Relaxed structures: P63/mmc Mg(0001) on Pm-3m Ni3Si(111)

7 cells of Mg(0001) on 3 of Ni3Si(111), with [5-4-10] along [1-21]; the film is strained by +1.9% and +1.9% in the plane and −0.8% along its normal. The learned potential PET-MAD placed the film on the substrate, for up to three pairs of terminations. DFT then relaxed up to 6 Å on each side of the interface, with the rest of the substrate held and the rest of the film rigid, and the same atoms of each slab alone.

The interface (Mg35Ni54Si18), relaxed in r2SCAN+rVV10:
107
Lattice="0 8.4701 0 -7.3353 -4.235 0 0 0 35.84" pbc="T T F"
Ni -7.333 -2.803 6.697
Si -4.891 -2.818 6.706
Ni -6.12 -0.71 6.695
Ni -3.648 -0.71 6.702
Ni -1.23 -0.71 6.695
Ni -4.888 1.432 6.697
Si -2.446 1.417 6.706
Ni -6.093 3.525 6.702
Ni -3.675 3.525 6.695
Ni -1.203 3.525 6.702
Ni -2.443 5.667 6.697
Si -0.001 5.652 6.706
Si -7.331 -1.409 8.642
Si -2.441 -1.409 8.642
Si -4.886 2.826 8.642
Ni -6.12 -3.525 8.681
Ni -4.891 -1.407 8.679
Ni -6.117 0.707 8.676
Ni -3.675 0.71 8.681
Ni -1.227 0.707 8.676
Ni -2.446 2.828 8.679
Ni -3.672 4.942 8.676
Ni -1.23 4.945 8.681
Ni -0.001 7.063 8.679
Si -7.334 -4.233 10.662
Ni -6.115 -2.114 10.654
Ni -3.667 -2.118 10.652
Si -4.889 0.002 10.662
Ni -2.447 -0.001 10.652
Ni -6.112 2.117 10.652
Ni -3.67 2.121 10.654
Ni -1.222 2.117 10.652
Ni -4.893 4.234 10.652
Si -2.444 4.237 10.662
Ni -0.002 4.234 10.652
Ni -1.225 6.356 10.654
Si -4.892 -2.823 12.639
Ni -4.901 1.423 12.645
Si -2.447 1.413 12.586
Ni -1.211 3.53 12.643
Si -0.001 5.648 12.615
Ni -1.23 7.755 12.645
Ni -7.301 -2.817 12.657
Ni -6.117 -0.695 12.678
Ni -3.683 -0.739 12.653
Ni -6.122 3.523 12.676
Ni -3.692 3.557 12.656
Ni -2.438 5.643 12.676
Ni -3.658 0.702 14.555
Ni -1.222 0.724 14.558
Ni -2.456 2.821 14.56
Si -7.312 -1.409 14.689
Ni -4.931 -1.422 14.694
Ni -6.118 0.747 14.669
Si -4.903 2.842 14.689
Ni -6.08 4.911 14.698
Ni -1.189 4.925 14.663
Ni -3.659 4.987 14.7
Si -2.453 7.037 14.679
Ni -0.034 7.04 14.663
Ni -2.443 0.009 16.521
Si -0.08 -0.034 16.508
Si -4.873 0.091 16.506
Ni -3.643 2.102 16.535
Ni -1.235 2.101 16.537
Si -2.371 4.176 16.507
Ni -6.18 -2.254 16.809
Ni -3.744 -1.986 16.804
Ni -7.27 -0.036 16.775
Ni -6.114 2.195 16.773
Ni -4.731 4.232 16.814
Ni -1.283 6.311 16.773
Mg -5.274 -1.064 18.935
Mg -2.116 -0.484 18.89
Mg -4.28 2.106 18.89
Mg -0.94 2.671 18.896
Mg -6.21 4.466 18.936
Mg -3.176 5.126 18.935
Mg 0 5.666 18.939
Mg -2.434 1.438 21.436
Mg -6.622 -2.208 21.525
Mg -3.486 -1.581 21.516
Mg -5.561 0.823 21.478
Mg -4.526 3.85 21.521
Mg -1.381 4.456 21.476
Mg -0.333 7.487 21.479
Mg -5.242 -0.979 24.037
Mg -2.099 -0.374 24.037
Mg -4.194 2.046 24.037
Mg -1.051 2.651 24.037
Mg -6.29 4.466 24.037
Mg -3.147 5.071 24.037
Mg -0.003 5.676 24.037
Mg -6.636 -2.193 26.63
Mg -3.492 -1.588 26.63
Mg -5.588 0.832 26.63
Mg -2.444 1.437 26.63
Mg -4.54 3.857 26.63
Mg -1.396 4.462 26.63
Mg -0.348 7.487 26.63
Mg -5.242 -0.981 29.224
Mg -2.098 -0.376 29.224
Mg -4.194 2.044 29.224
Mg -1.05 2.649 29.224
Mg -6.29 4.464 29.224
Mg -3.146 5.069 29.224
Mg -0.002 5.674 29.224

The strained slab of P63/mmc Mg(0001) alone (Mg35), relaxed in r2SCAN+rVV10:
35
Lattice="0 8.4701 0 -7.3353 -4.235 0 0 0 24" pbc="T T F"
Mg -5.25 -0.989 6.804
Mg -2.106 -0.384 6.803
Mg -4.202 2.036 6.803
Mg -1.058 2.641 6.804
Mg -6.298 4.456 6.804
Mg -3.154 5.061 6.805
Mg -0.011 5.666 6.804
Mg -6.631 -2.19 9.433
Mg -3.487 -1.584 9.433
Mg -5.584 0.836 9.433
Mg -2.44 1.441 9.433
Mg -4.536 3.861 9.433
Mg -1.392 4.465 9.433
Mg -0.344 7.491 9.433
Mg -5.243 -0.983 11.989
Mg -2.099 -0.378 11.989
Mg -4.195 2.042 11.989
Mg -1.051 2.647 11.989
Mg -6.291 4.462 11.989
Mg -3.147 5.067 11.989
Mg -0.003 5.672 11.989
Mg -6.636 -2.197 14.582
Mg -3.492 -1.592 14.582
Mg -5.588 0.828 14.582
Mg -2.444 1.433 14.582
Mg -4.54 3.853 14.582
Mg -1.396 4.458 14.582
Mg -0.349 7.483 14.582
Mg -5.242 -0.985 17.175
Mg -2.099 -0.38 17.175
Mg -4.194 2.04 17.175
Mg -1.051 2.645 17.175
Mg -6.29 4.46 17.175
Mg -3.147 5.065 17.175
Mg -0.003 5.67 17.175
